Relaxed structures: SrPdAu4

Superlattices of SrPdAu4 and SrAgAu4 were built with (0001) interfaces. Each has n planes of Pd and then n of Ag, and n was varied. Each stands free: its atoms and lattice relaxed, so the two kinds of layer share one in-plane lattice. The two pure crystals are given unstrained, in the same structure.

SrPdAu4 (P-6m2), relaxed in PBEsol (VASP):
{"group": "P-6m2", "cell": {"a": 5.552, "c": 4.519}, "sites": [["Au", "1e", "2/3", "1/3", 0], ["Au", "3k", 0.0024, 0.5012, 0.5], ["Pd", "1c", "1/3", "2/3", 0], ["Sr", "1a", 0, 0, 0]]}

Sr2AgPdAu8 (P-6m2), 1 + 1 superlattice, relaxed in PBEsol (VASP) (doubtful: differences from other cells or methods may come from unequal k-meshes, smearings or other settings):
{"group": "P-6m2", "cell": {"a": 5.567, "c": 9.1}, "sites": [["Ag", "1a", 0, 0, 0], ["Au", "1c", "1/3", "2/3", 0], ["Au", "1d", "1/3", "2/3", 0.5], ["Au", "6n", 0.1658, 0.3316, 0.2517], ["Pd", "1b", 0, 0, 0.5], ["Sr", "1e", "2/3", "1/3", 0], ["Sr", "1f", "2/3", "1/3", 0.5]]}

Sr2AgPdAu8 (P-6m2), 2 + 2 superlattice, relaxed in r2SCAN (VASP) (doubtful: differences from other cells or methods may come from unequal k-meshes, smearings or other settings):
{"group": "P-6m2", "cell": {"a": 5.606, "c": 18.522}, "sites": [["Ag", "2g", 0, 0, 0.1259], ["Au", "2h", "1/3", "2/3", 0.1263], ["Au", "2h", "1/3", "2/3", 0.3763], ["Au", "3j", 0.1662, 0.3325, 0], ["Au", "3k", 0.1654, 0.3308, 0.5], ["Au", "6n", 0.1658, 0.3315, 0.2522], ["Pd", "2g", 0, 0, 0.376], ["Sr", "2i", "2/3", "1/3", 0.1277], ["Sr", "2i", "2/3", "1/3", 0.3771]]}

Sr2AgPdAu8 (P-6m2), 2 + 2 superlattice, relaxed in PBEsol (VASP) (doubtful: differences from other cells or methods may come from unequal k-meshes, smearings or other settings):
{"group": "P-6m2", "cell": {"a": 5.559, "c": 18.25}, "sites": [["Ag", "2g", 0, 0, 0.1259], ["Au", "2h", "1/3", "2/3", 0.1262], ["Au", "2h", "1/3", "2/3", 0.3761], ["Au", "3j", 0.1662, 0.3323, 0], ["Au", "3k", 0.1654, 0.3308, 0.5], ["Au", "6n", 0.1657, 0.3315, 0.2519], ["Pd", "2g", 0, 0, 0.3759], ["Sr", "2i", "2/3", "1/3", 0.1272], ["Sr", "2i", "2/3", "1/3", 0.3768]]}

SrAgAu4 (P-6m2), relaxed in PBEsol (VASP):
{"group": "P-6m2", "cell": {"a": 5.576, "c": 4.597}, "sites": [["Ag", "1c", "1/3", "2/3", 0], ["Au", "1e", "2/3", "1/3", 0], ["Au", "3k", 0.001, 0.5005, 0.5], ["Sr", "1a", 0, 0, 0]]}
